Relaxed structures from a DFT study of the Σ19 (116)[1-10] symmetric tilt grain boundary in CsCl-type NiAl

They can include metastable forms and reference structures, such as a clean host or a free molecule. Learned potentials proposed many of the starting structures, and made any amorphous part.

One form of the boundary (52 Al and 52 Ni atoms), relaxed in r2SCAN:
104
Lattice="4.05 0 0 0 12.4828 0 0 0 24.7367" pbc="T T T"
Al 0 2.16 0.422
Ni 0 8.356 0.362
Al 2.025 4.081 0.846
Ni 2.025 10.369 0.906
Al 0 6.04 1.29
Ni 0 12.346 1.361
Ni 2.025 1.804 1.833
Al 2.025 8.058 1.77
Al 0 10.02 2.247
Ni 0 3.777 2.322
Ni 2.025 5.743 2.668
Al 2.025 11.992 2.749
Ni 0 7.655 3.09
Al 0 1.483 3.266
Al 2.025 3.475 3.656
Ni 2.025 9.758 3.675
Al 0 5.441 4.17
Ni 0 11.668 4.151
Al 2.025 7.321 4.501
Ni 2.025 0.96 4.654
Al 0 9.33 4.882
Ni 0 3.217 5.018
Ni 2.025 5.187 5.666
Al 2.025 11.286 5.95
Al 0 0.726 6.091
Ni 0 7.023 6.062
Al 2.025 2.805 6.204
Ni 2.025 8.931 6.156
Al 0 9.046 7.432
Ni 0 2.69 7.481
Al 2.025 6.967 7.546
Ni 2.025 0.782 7.574
Al 0 5.044 7.687
Ni 0 11.428 7.97
Ni 2.025 9.458 8.619
Al 2.025 3.089 8.754
Ni 0 7.201 8.982
Al 0 1.079 9.136
Ni 2.025 5.427 9.485
Al 2.025 11.683 9.467
Ni 0 3.516 9.962
Al 0 9.717 9.98
Al 2.025 7.724 10.371
Ni 2.025 1.414 10.546
Al 0 5.751 10.887
Ni 0 11.985 10.969
Ni 2.025 10.018 11.314
Al 2.025 3.778 11.389
Ni 0 8.045 11.804
Al 0 1.816 11.866
Ni 2.025 6.104 12.275
Al 2.025 12.281 12.346
Ni 0 4.127 12.731
Al 0 10.323 12.79
Al 2.025 8.402 13.215
Ni 2.025 2.114 13.274
Ni 0 0.137 13.729
Al 0 6.443 13.658
Al 2.025 4.425 14.139
Ni 2.025 10.679 14.201
Al 0 2.463 14.616
Ni 0 8.706 14.691
Ni 2.025 6.74 15.036
Al 2.025 0.491 15.118
Ni 0 4.827 15.458
Al 0 11 15.634
Ni 2.025 2.725 16.043
Al 2.025 9.008 16.024
Ni 0 0.815 16.519
Al 0 7.042 16.538
Al 2.025 5.162 16.869
Ni 2.025 11.523 17.022
Al 0 3.153 17.251
Ni 0 9.266 17.386
Ni 2.025 7.296 18.035
Al 2.025 1.197 18.318
Ni 0 5.459 18.43
Ni 2.025 3.552 18.524
Al 0 11.757 18.459
Al 2.025 9.678 18.573
Al 0 3.437 19.8
Ni 0 9.793 19.849
Al 2.025 5.515 19.914
Ni 2.025 11.701 19.943
Al 0 7.439 20.055
Ni 0 1.055 20.339
Ni 2.025 3.025 20.987
Al 2.025 9.394 21.122
Ni 0 5.281 21.351
Al 0 11.403 21.504
Al 2.025 0.8 21.835
Ni 2.025 7.056 21.854
Al 0 2.766 22.349
Ni 0 8.966 22.33
Al 2.025 4.759 22.739
Ni 2.025 11.069 22.915
Ni 0 0.498 23.337
Al 0 6.732 23.255
Ni 2.025 2.465 23.682
Al 2.025 8.704 23.758
Ni 0 4.438 24.172
Al 0 10.667 24.235
Ni 2.025 6.379 24.644
Al 2.025 0.202 24.715

One form of the boundary (52 Al and 52 Ni atoms), relaxed in r2SCAN:
104
Lattice="4.05 0 0 0 12.4828 0 0 0 24.7372" pbc="T T T"
Al 0 4.082 0.213
Ni 0 10.369 0.272
Al 2.025 6.04 0.657
Ni 2.025 12.345 0.727
Al 0 8.058 1.137
Ni 0 1.803 1.197
Al 2.025 10.02 1.614
Ni 2.025 3.777 1.688
Ni 0 5.744 2.035
Al 0 11.992 2.116
Ni 2.025 7.655 2.458
Al 2.025 1.482 2.629
Al 0 3.475 3.022
Ni 0 9.758 3.041
Al 2.025 5.44 3.538
Ni 2.025 11.669 3.517
Al 0 7.321 3.868
Ni 0 0.964 4.019
Al 2.025 9.331 4.249
Ni 2.025 3.212 4.382
Ni 0 5.188 5.033
Al 0 11.288 5.313
Ni 2.025 7.024 5.429
Al 2.025 0.727 5.457
Ni 0 8.933 5.523
Al 0 2.806 5.571
Ni 2.025 2.691 6.847
Al 2.025 9.048 6.799
Ni 0 0.783 6.941
Al 0 6.969 6.913
Al 2.025 5.046 7.057
Ni 2.025 11.429 7.336
Ni 0 9.453 7.988
Al 0 3.09 8.12
Ni 2.025 7.205 8.35
Al 2.025 1.08 8.501
Al 0 11.682 8.832
Ni 0 5.428 8.852
Ni 2.025 3.517 9.328
Al 2.025 9.717 9.348
Al 0 7.724 9.74
Ni 0 1.414 9.912
Al 2.025 5.751 10.254
Ni 2.025 11.985 10.334
Ni 0 10.018 10.681
Al 0 3.778 10.756
Al 2.025 1.816 11.232
Ni 2.025 8.045 11.172
Ni 0 6.104 11.643
Al 0 12.282 11.712
Ni 2.025 4.127 12.097
Al 2.025 10.323 12.156
Ni 0 2.114 12.641
Al 0 8.401 12.582
Al 2.025 6.443 13.026
Ni 2.025 0.138 13.095
Al 0 4.425 13.506
Ni 0 10.68 13.566
Al 2.025 2.463 13.982
Ni 2.025 8.706 14.057
Ni 0 6.739 14.404
Al 0 0.491 14.484
Ni 2.025 4.828 14.826
Al 2.025 11 14.998
Ni 0 2.725 15.41
Al 0 9.008 15.39
Ni 2.025 0.814 15.886
Al 2.025 7.043 15.906
Al 0 5.161 16.237
Ni 0 11.519 16.388
Al 2.025 3.152 16.618
Ni 2.025 9.271 16.75
Ni 0 7.295 17.402
Al 0 1.195 17.681
Ni 2.025 5.458 17.797
Al 2.025 11.756 17.825
Ni 0 3.55 17.891
Al 0 9.676 17.939
Al 2.025 3.435 19.167
Ni 2.025 9.792 19.215
Al 0 5.514 19.281
Ni 0 11.7 19.309
Al 2.025 7.437 19.425
Ni 2.025 1.054 19.705
Ni 0 3.03 20.356
Al 0 9.393 20.489
Ni 2.025 5.278 20.719
Al 2.025 11.403 20.87
Al 0 0.801 21.2
Ni 0 7.055 21.221
Al 2.025 2.766 21.716
Ni 2.025 8.966 21.697
Al 0 4.759 22.109
Ni 0 11.069 22.28
Al 2.025 6.732 22.622
Ni 2.025 0.498 22.703
Ni 0 2.464 23.05
Al 0 8.704 23.124
Ni 2.025 4.438 23.541
Al 2.025 10.666 23.601
Ni 0 6.379 24.011
Al 0 0.201 24.08
Al 2.025 2.16 24.525
Ni 2.025 8.356 24.466

One form of the boundary (110 Al and 110 Ni atoms), relaxed in r2SCAN:
220
Lattice="8.0999 0 0 4.05 12.4828 0 0 0 26.1457" pbc="T T T"
Al 4.045 4.246 0.345
Al 8.107 4.283 0.377
Ni 4.046 10.492 0.386
Ni 8.106 10.507 0.391
Ni 6.067 0.001 0.81
Al 2.025 6.241 0.831
Al 6.075 6.241 0.831
Ni 2.033 -0.001 0.851
Ni 4.044 1.976 1.271
Ni 8.104 1.991 1.276
Al 4.043 8.2 1.285
Al 8.105 8.237 1.317
Ni 6.069 3.91 1.734
Ni 2.033 3.909 1.756
Al 6.078 10.191 1.803
Al 10.119 10.207 1.793
Ni 4.05 5.891 2.227
Al 4.048 12.144 2.209
Al 8.108 12.15 2.224
Ni 8.102 5.944 2.252
Al 6.071 1.62 2.63
Al 2.025 1.611 2.671
Ni 6.074 7.888 2.674
Ni 10.122 7.92 2.7
Al 4.065 3.594 3.17
Al 8.084 3.627 3.178
Ni 4.005 9.828 3.164
Ni 8.142 9.907 3.243
Al 2.025 5.59 3.561
Al 6.079 5.569 3.562
Ni 6.123 11.858 3.653
Ni 10.102 11.895 3.666
Ni 8.059 1.288 4.044
Ni 4.082 1.252 4.079
Al 4.051 7.566 4.076
Al 8.108 7.624 4.11
Ni 2.03 3.147 4.477
Al 6.077 9.507 4.529
Ni 6.058 3.015 4.551
Al 10.12 9.614 4.685
Ni 4.06 5.355 4.949
Al 4.069 11.522 4.901
Ni 8.1 5.431 4.97
Al 8.103 11.519 5.18
Ni 6.076 7.25 5.489
Ni 10.146 7.28 5.472
Al 2.015 0.965 5.593
Al 6.071 0.743 5.869
Al 4.049 2.799 5.912
Al 8.098 2.825 5.891
Ni 4.08 9.088 5.957
Ni 8.051 9.144 6.012
Al 2.028 4.921 6.102
Al 6.084 4.877 6.097
Ni 5.972 11.143 6.23
Ni 3.804 0.725 7.367
Ni 8.291 0.764 7.367
Ni 6.094 2.742 7.367
Ni 2.025 2.759 7.367
Ni 4.049 4.621 7.367
Ni 8.116 4.627 7.367
Al 4.062 6.967 7.367
Al 8.061 6.97 7.367
Al 10.093 8.84 7.367
Al 6.055 8.903 7.367
Al 11.621 10.986 7.367
Ni 9.149 11.124 7.367
Ni 5.972 11.143 8.504
Al 2.028 4.921 8.632
Al 6.084 4.877 8.638
Ni 8.051 9.144 8.722
Al 4.049 2.799 8.822
Al 8.098 2.825 8.843
Ni 4.08 9.088 8.778
Al 6.071 0.743 8.866
Al 2.015 0.965 9.141
Ni 6.076 7.25 9.246
Ni 10.146 7.28 9.262
Al 8.103 11.519 9.554
Ni 4.06 5.355 9.786
Ni 8.1 5.431 9.764
Al 4.069 11.522 9.833
Al 10.12 9.614 10.049
Ni 6.058 3.015 10.184
Al 6.077 9.507 10.205
Ni 2.03 3.147 10.257
Al 8.108 7.624 10.625
Ni 4.082 1.252 10.655
Ni 8.059 1.288 10.691
Al 4.051 7.566 10.658
Ni 6.123 11.858 11.082
Ni 10.102 11.895 11.068
Al 2.025 5.59 11.173
Al 6.079 5.569 11.173
Ni 8.142 9.907 11.491
Al 4.065 3.594 11.564
Al 8.084 3.627 11.557
Ni 4.005 9.828 11.571
Ni 10.122 7.92 12.034
Al 2.025 1.611 12.063
Al 6.071 1.62 12.105
Ni 6.074 7.888 12.06
Ni 4.05 5.891 12.507
Ni 8.102 5.944 12.482
Al 4.048 12.144 12.525
Al 8.108 12.15 12.511
Al 6.078 10.191 12.931
Al 10.119 10.207 12.941
Ni 2.033 3.909 12.979
Ni 6.069 3.91 13.001
Al 4.043 8.2 13.449
Al 8.105 8.237 13.418
Ni 4.044 1.976 13.464
Ni 8.104 1.991 13.459
Ni 2.033 -0.001 13.883
Ni 6.067 0.001 13.924
Al 2.025 6.241 13.904
Al 6.075 6.241 13.904
Ni 4.046 10.492 14.348
Ni 8.106 10.507 14.343
Al 4.045 4.246 14.39
Al 8.107 4.283 14.358
Ni 6.081 8.573 14.806
Ni 10.117 8.574 14.829
Al 2.031 2.276 14.866
Al 6.072 2.292 14.876
Al 4.042 0.332 15.296
Al 8.102 0.339 15.282
Ni 4.048 6.539 15.325
Ni 8.1 6.592 15.3
Ni 6.076 4.595 15.747
Al 6.079 10.863 15.702
Al 10.125 10.871 15.744
Ni 2.028 4.563 15.773
Ni 8.145 2.655 16.237
Al 8.085 8.889 16.243
Ni 4.008 2.576 16.316
Al 4.066 8.856 16.25
Al 6.071 6.914 16.635
Al 10.124 6.893 16.634
Ni 2.048 0.587 16.739
Ni 6.027 0.625 16.726
Al 8.099 4.917 17.149
Ni 4.091 11.195 17.116
Al 4.042 4.859 17.183
Ni 8.068 11.231 17.152
Ni 10.12 9.336 17.55
Al 6.073 2.976 17.602
Ni 6.092 9.468 17.623
Al 2.03 2.869 17.758
Al 8.081 0.961 17.974
Ni 4.049 7.052 18.043
Ni 8.09 7.128 18.022
Al 4.047 0.964 18.253
Ni 2.003 5.203 18.545
Ni 6.074 5.232 18.561
Al 10.135 11.517 18.666
Al 6.078 11.74 18.941
Ni 8.07 3.395 19.029
Al 4.052 9.658 18.964
Al 8.101 9.684 18.985
Ni 4.099 3.339 19.085
Al 6.066 7.606 19.169
Al 10.122 7.562 19.175
Ni 6.178 1.34 19.303
Ni 3.001 1.359 20.44
Al 0.529 1.497 20.44
Al 2.057 3.643 20.44
Al 6.095 3.58 20.44
Al 4.089 5.513 20.44
Al 8.088 5.515 20.44
Ni 4.034 7.856 20.44
Ni 8.101 7.862 20.44
Ni 6.055 9.741 20.44
Ni 10.125 9.724 20.44
Ni 3.859 11.719 20.44
Ni 8.346 11.758 20.44
Ni 6.178 1.34 21.577
Al 6.066 7.606 21.711
Al 10.122 7.562 21.705
Ni 4.099 3.339 21.795
Ni 8.07 3.395 21.851
Al 4.052 9.658 21.916
Al 8.101 9.684 21.895
Al 6.078 11.74 21.939
Al 10.135 11.517 22.214
Ni 2.003 5.203 22.335
Ni 6.074 5.232 22.319
Al 4.047 0.964 22.627
Ni 4.049 7.052 22.837
Al 8.081 0.961 22.906
Ni 8.09 7.128 22.858
Al 2.03 2.869 23.122
Al 6.073 2.976 23.278
Ni 10.12 9.336 23.33
Ni 6.092 9.468 23.257
Al 4.042 4.859 23.697
Al 8.099 4.917 23.731
Ni 8.068 11.231 23.728
Ni 4.091 11.195 23.764
Ni 2.048 0.587 24.141
Ni 6.027 0.625 24.154
Al 6.071 6.914 24.245
Al 10.124 6.893 24.246
Ni 4.008 2.576 24.564
Ni 8.145 2.655 24.643
Al 4.066 8.856 24.63
Al 8.085 8.889 24.637
Ni 2.028 4.563 25.107
Ni 6.076 4.595 25.133
Al 10.125 10.871 25.136
Al 6.079 10.863 25.178
Al 4.042 0.332 25.583
Al 8.102 0.339 25.598
Ni 4.048 6.539 25.555
Ni 8.1 6.592 25.58
Al 2.031 2.276 26.014
Al 6.072 2.292 26.004
Ni 6.081 8.573 26.074
Ni 10.117 8.574 26.051

One form of the boundary (54 Al and 54 Ni atoms), relaxed in r2SCAN:
108
Lattice="4.05 0 0 0 12.4828 0 0 0 25.71" pbc="T T T"
Al 2.025 3.68 0.03
Ni 2.025 10.03 0.242
Al 0 5.669 0.44
Ni 0 11.959 0.623
Ni 2.025 1.317 0.982
Al 2.025 7.725 1.032
Ni 0 3.221 1.37
Al 0 9.72 1.615
Ni 2.025 5.464 1.813
Al 2.025 11.612 2.208
Ni 0 7.355 2.336
Al 0 0.997 2.54
Al 2.025 2.915 2.729
Ni 2.025 9.267 2.948
Al 0 5.022 2.981
Ni 0 11.349 3.767
Ni 2.025 0.741 4.15
Al 2.025 6.993 4.071
Ni 0 2.801 4.162
Ni 2.025 4.671 4.216
Al 0 8.903 4.244
Al 0 4.82 5.49
Al 0 0.762 5.643
Al 2.025 2.791 5.601
Ni 2.025 8.943 5.566
Al 2.025 11.345 5.922
Ni 0 7.164 6.045
Ni 2.025 5.316 6.618
Al 0 9.48 6.853
Ni 0 2.937 6.956
Ni 2.025 1.042 7.218
Al 2.025 7.507 7.44
Ni 0 11.774 7.678
Al 0 5.467 7.979
Ni 2.025 9.883 8.121
Al 2.025 3.46 8.305
Al 0 1.477 8.766
Ni 0 7.808 8.802
Al 2.025 12.072 9.155
Ni 2.025 5.803 9.279
Al 0 10.132 9.591
Ni 0 3.759 9.742
Al 2.025 8.158 10.13
Ni 2.025 1.85 10.191
Al 0 6.121 10.642
Ni 0 12.394 10.588
Ni 2.025 10.453 10.998
Al 2.025 4.115 11.13
Ni 0 8.501 11.485
Al 0 2.164 11.625
Al 2.025 0.247 12.019
Ni 2.025 6.448 11.999
Al 0 10.795 12.411
Ni 0 4.447 12.511
Al 2.025 8.803 12.885
Ni 2.025 2.453 13.097
Al 0 6.813 13.295
Ni 0 0.524 13.478
Ni 2.025 11.165 13.837
Al 2.025 4.758 13.887
Ni 0 9.262 14.225
Al 0 2.763 14.47
Ni 2.025 7.019 14.668
Al 2.025 0.871 15.063
Ni 0 5.128 15.191
Al 0 11.486 15.395
Al 2.025 9.567 15.584
Ni 2.025 3.215 15.803
Al 0 7.461 15.836
Ni 0 1.134 16.622
Al 2.025 5.49 16.926
Ni 0 9.682 17.017
Ni 2.025 11.742 17.005
Al 0 3.58 17.099
Ni 2.025 7.812 17.071
Al 0 7.662 18.345
Ni 2.025 3.54 18.421
Al 2.025 9.692 18.456
Al 0 11.721 18.498
Al 2.025 1.138 18.777
Ni 0 5.319 18.9
Ni 2.025 7.167 19.473
Al 0 3.003 19.708
Ni 0 9.546 19.811
Ni 2.025 11.441 20.073
Al 2.025 4.976 20.295
Ni 0 0.708 20.533
Al 0 7.016 20.834
Ni 2.025 2.6 20.976
Al 2.025 9.023 21.16
Al 0 11.006 21.621
Ni 0 4.674 21.657
Al 2.025 0.411 22.01
Ni 2.025 6.68 22.134
Al 0 2.351 22.446
Ni 0 8.724 22.597
Al 2.025 4.325 22.985
Ni 2.025 10.633 23.046
Ni 0 0.089 23.443
Al 0 6.362 23.497
Ni 2.025 2.029 23.853
Al 2.025 8.367 23.985
Ni 0 3.981 24.34
Al 0 10.319 24.48
Ni 2.025 6.035 24.854
Al 2.025 12.236 24.874
Al 0 1.688 25.266
Ni 0 8.036 25.366

One form of the boundary (108 Al and 108 Ni atoms), relaxed in r2SCAN:
216
Lattice="8.0999 0 0 4.05 12.4828 0 0 0 25.6722" pbc="T T T"
Al 5.063 5.257 0.298
Al 9.112 5.253 0.292
Ni 5.059 11.482 0.3
Ni 9.117 11.481 0.303
Ni 3.033 1.002 0.728
Ni 7.091 1.001 0.732
Al 3.038 7.23 0.739
Al 7.087 7.226 0.733
Ni 1.009 2.952 1.215
Ni 5.065 2.953 1.218
Al 5.059 9.198 1.216
Al 9.118 9.197 1.216
Ni 3.036 4.938 1.715
Ni 7.089 4.939 1.716
Al 7.086 11.159 1.675
Al 11.139 11.155 1.692
Al 1.002 0.638 2.114
Al 5.072 0.638 2.114
Ni 5.062 6.911 2.124
Ni 9.114 6.91 2.122
Al 7.088 2.645 2.619
Al 3.035 2.655 2.614
Ni 3.039 8.843 2.617
Ni 7.088 8.842 2.578
Al 5.064 4.617 3.07
Al 9.111 4.616 3.07
Ni 5.049 10.863 3.121
Ni 9.125 10.862 3.114
Ni 7.089 0.317 3.532
Ni 3.034 0.358 3.468
Al 3.037 6.561 3.555
Al 7.089 6.585 3.558
Ni 1.017 2.199 3.946
Ni 5.057 2.205 3.938
Al 5.069 8.505 4.011
Al 9.108 8.506 4.014
Al 7.087 10.528 4.397
Ni 3.038 4.347 4.475
Ni 7.088 4.382 4.477
Al 11.137 10.5 4.51
Al 1.091 0.003 5.044
Al 4.98 0.01 5.031
Ni 5.074 6.276 5.027
Ni 9.103 6.278 5.03
Al 7.087 1.914 5.348
Al 3.038 1.884 5.398
Ni 3.04 8.021 5.417
Ni 7.089 8.065 5.475
Al 5.065 3.911 5.659
Al 9.111 3.912 5.659
Ni 5.088 10.178 5.7
Ni 9.086 10.191 5.7
Ni 0.968 1.683 6.934
Ni 5.111 1.68 6.934
Ni 3.039 3.645 6.934
Ni 7.088 3.626 6.934
Al 3.037 5.993 6.934
Al 7.091 5.995 6.934
Al 5.02 7.976 6.934
Al 9.159 7.984 6.934
Ni 11.138 9.863 6.934
Al 7.086 9.964 6.934
Al 11.116 12.139 6.934
Ni 7.096 12.387 6.934
Al 5.065 3.911 8.208
Al 9.111 3.912 8.208
Ni 5.088 10.178 8.167
Ni 9.086 10.191 8.167
Ni 7.089 8.065 8.393
Al 3.038 1.884 8.469
Al 7.087 1.914 8.52
Ni 3.04 8.021 8.45
Al 1.091 0.003 8.823
Al 4.98 0.01 8.837
Ni 5.074 6.276 8.84
Ni 9.103 6.278 8.837
Ni 3.038 4.347 9.393
Ni 7.088 4.382 9.39
Al 11.137 10.5 9.357
Al 7.087 10.528 9.471
Ni 1.017 2.199 9.921
Ni 5.057 2.205 9.929
Al 5.069 8.505 9.856
Al 9.108 8.506 9.854
Ni 7.089 0.317 10.335
Al 3.037 6.561 10.313
Al 7.089 6.585 10.309
Ni 3.034 0.358 10.399
Ni 5.049 10.863 10.746
Al 5.064 4.617 10.798
Al 9.111 4.616 10.798
Ni 9.125 10.862 10.753
Al 7.088 2.645 11.248
Ni 3.039 8.843 11.25
Al 3.035 2.655 11.253
Ni 7.088 8.842 11.289
Ni 5.062 6.911 11.744
Ni 9.114 6.91 11.745
Al 1.002 0.638 11.754
Al 5.072 0.638 11.754
Ni 3.036 4.938 12.152
Ni 7.089 4.939 12.151
Al 7.086 11.159 12.193
Al 11.139 11.155 12.175
Ni 5.065 2.953 12.649
Ni 1.009 2.952 12.652
Al 5.059 9.198 12.651
Al 9.118 9.197 12.651
Ni 3.033 1.002 13.139
Ni 7.091 1.001 13.136
Al 3.038 7.23 13.128
Al 7.087 7.226 13.135
Al 5.063 5.257 13.569
Al 9.112 5.253 13.575
Ni 5.059 11.482 13.568
Ni 9.117 11.481 13.564
Al 3.032 3.286 14.052
Al 7.091 3.285 14.052
Ni 7.085 9.53 14.055
Ni 11.141 9.531 14.051
Al 1.011 1.328 14.528
Al 5.064 1.324 14.511
Ni 5.061 7.544 14.552
Ni 9.114 7.544 14.551
Al 7.078 11.845 14.95
Al 11.148 11.845 14.95
Ni 3.036 5.573 14.958
Ni 7.088 5.572 14.96
Ni 5.062 3.641 15.414
Ni 9.111 3.64 15.454
Al 5.062 9.837 15.455
Al 9.115 9.828 15.451
Al 3.039 7.867 15.906
Al 7.086 7.866 15.906
Ni 3.025 1.621 15.95
Ni 7.101 1.62 15.957
Ni 9.116 12.125 16.304
Al 5.06 5.898 16.394
Al 9.113 5.922 16.391
Ni 5.061 12.166 16.368
Al 3.042 3.976 16.85
Al 7.081 3.978 16.847
Ni 7.093 10.278 16.774
Ni 11.133 10.283 16.782
Al 5.063 1.955 17.233
Al 1.012 1.983 17.346
Ni 5.062 8.101 17.313
Ni 9.112 8.136 17.311
Ni 3.047 6.205 17.866
Ni 7.076 6.206 17.863
Al 7.169 12.473 17.867
Al 11.059 12.479 17.881
Al 5.063 10.569 18.184
Al 9.112 10.599 18.235
Ni 5.061 4.418 18.311
Ni 9.11 4.462 18.253
Ni 3.064 2.291 18.536
Ni 7.062 2.305 18.536
Al 3.039 8.57 18.496
Al 7.085 8.572 18.495
Ni 5.054 0.096 19.77
Al 1.034 0.343 19.77
Al 5.063 2.518 19.77
Ni 1.012 2.62 19.77
Al 2.991 4.499 19.77
Al 7.13 4.506 19.77
Al 5.059 6.488 19.77
Al 9.113 6.49 19.77
Ni 9.111 8.837 19.77
Ni 5.062 8.857 19.77
Ni 7.039 10.802 19.77
Ni 11.182 10.8 19.77
Ni 3.064 2.291 21.003
Ni 7.062 2.305 21.004
Al 3.039 8.57 21.044
Al 7.085 8.572 21.044
Ni 5.061 4.418 21.229
Ni 9.11 4.462 21.286
Al 9.112 10.599 21.305
Al 5.063 10.569 21.356
Ni 3.047 6.205 21.674
Ni 7.076 6.206 21.677
Al 7.169 12.473 21.673
Al 11.059 12.479 21.659
Al 1.012 1.983 22.193
Ni 5.062 8.101 22.226
Ni 9.112 8.136 22.229
Al 5.063 1.955 22.307
Al 3.042 3.976 22.69
Al 7.081 3.978 22.692
Ni 7.093 10.278 22.766
Ni 11.133 10.283 22.757
Al 5.06 5.898 23.146
Al 9.113 5.922 23.149
Ni 9.116 12.125 23.235
Ni 5.061 12.166 23.172
Ni 3.025 1.621 23.59
Ni 7.101 1.62 23.582
Al 3.039 7.867 23.634
Al 7.086 7.866 23.634
Ni 5.062 3.641 24.125
Ni 9.111 3.64 24.086
Al 5.062 9.837 24.084
Al 9.115 9.828 24.089
Ni 3.036 5.573 24.581
Ni 7.088 5.572 24.58
Al 7.078 11.845 24.59
Al 11.148 11.845 24.59
Al 1.011 1.328 25.012
Al 5.064 1.324 25.029
Ni 5.061 7.544 24.987
Ni 9.114 7.544 24.989
Al 3.032 3.286 25.488
Al 7.091 3.285 25.488
Ni 7.085 9.53 25.485
Ni 11.141 9.531 25.488

The cleaved cell (52 Al and 52 Ni atoms), relaxed in r2SCAN:
104
Lattice="4.05 0 0 0 12.4828 0 0 0 37.7367" pbc="T T F"
Al 0.001 9.105 6.966
Ni 0.001 2.661 7.057
Ni 2.026 0.839 7.448
Al 2.026 7.089 7.389
Al 0.001 5 7.746
Ni 0.001 11.293 7.899
Al 2.026 3.124 8.176
Ni 2.026 9.387 8.192
Ni 0.001 7.325 8.638
Al 0.001 1.094 8.739
Ni 2.026 5.424 9.164
Al 2.026 11.644 9.158
Ni 0.001 3.442 9.687
Al 0.001 9.672 9.672
Al 2.026 7.741 10.1
Ni 2.026 1.482 10.169
Al 0.001 5.762 10.556
Ni 0.001 11.978 10.619
Al 2.026 3.786 11.031
Ni 2.026 10.018 11.063
Al 0.001 1.806 11.525
Ni 0.001 8.064 11.549
Ni 2.026 6.099 11.961
Al 2.026 12.31 11.988
Ni 0.001 4.119 12.422
Al 0.001 10.345 12.474
Ni 2.026 2.129 12.924
Al 2.026 8.398 12.922
Al 0.001 6.422 13.35
Ni 0.001 0.154 13.374
Al 2.026 4.419 13.824
Ni 2.026 10.699 13.873
Al 0.001 2.466 14.297
Ni 0.001 8.694 14.36
Ni 2.026 6.727 14.73
Al 2.026 0.51 14.778
Ni 0.001 4.822 15.152
Al 0.001 11.016 15.284
Ni 2.026 2.732 15.735
Al 2.026 9.006 15.698
Ni 0.001 0.818 16.19
Al 0.001 7.044 16.241
Al 2.026 5.155 16.575
Ni 2.026 11.497 16.657
Al 0.001 3.146 16.948
Ni 0.001 9.304 17.022
Ni 2.026 7.289 17.742
Al 2.026 1.181 17.952
Ni 0.001 5.458 18.129
Al 0.001 11.751 18.118
Ni 2.026 3.54 18.232
Al 2.026 9.677 18.239
Al 0.001 3.435 19.498
Ni 0.001 9.781 19.505
Al 2.026 5.509 19.618
Ni 2.026 11.7 19.607
Al 0.001 7.423 19.785
Ni 0.001 1.048 19.995
Ni 2.026 3.062 20.715
Al 2.026 9.387 20.788
Ni 0.001 5.256 21.08
Al 0.001 11.396 21.162
Al 2.026 0.803 21.495
Ni 2.026 7.059 21.547
Al 0.001 2.765 22.039
Ni 0.001 8.973 22.001
Al 2.026 4.775 22.452
Ni 2.026 11.063 22.585
Ni 0.001 0.486 23.007
Al 0.001 6.752 22.958
Ni 2.026 2.453 23.377
Al 2.026 8.707 23.44
Ni 0.001 4.457 23.864
Al 0.001 10.661 23.912
Al 2.026 0.18 24.387
Ni 2.026 6.395 24.362
Al 0.001 2.157 24.815
Ni 0.001 8.371 24.813
Al 2.026 4.104 25.263
Ni 2.026 10.36 25.315
Al 0.001 6.069 25.748
Ni 0.001 12.341 25.776
Ni 2.026 1.823 26.188
Al 2.026 8.047 26.212
Ni 0.001 3.776 26.674
Al 0.001 10.027 26.706
Ni 2.026 5.737 27.118
Al 2.026 12.004 27.18
Al 0.001 1.499 27.637
Ni 0.001 7.724 27.567
Ni 2.026 9.684 28.05
Al 2.026 3.43 28.065
Al 0.001 5.402 28.579
Ni 0.001 11.665 28.573
Al 2.026 7.335 28.998
Ni 2.026 1.083 29.099
Ni 0.001 3.146 29.545
Al 0.001 9.366 29.561
Ni 2.026 5.052 29.838
Al 2.026 11.242 29.991
Al 0.001 0.848 30.348
Ni 0.001 7.081 30.289
Ni 2.026 8.902 30.679
Al 2.026 2.864 30.77
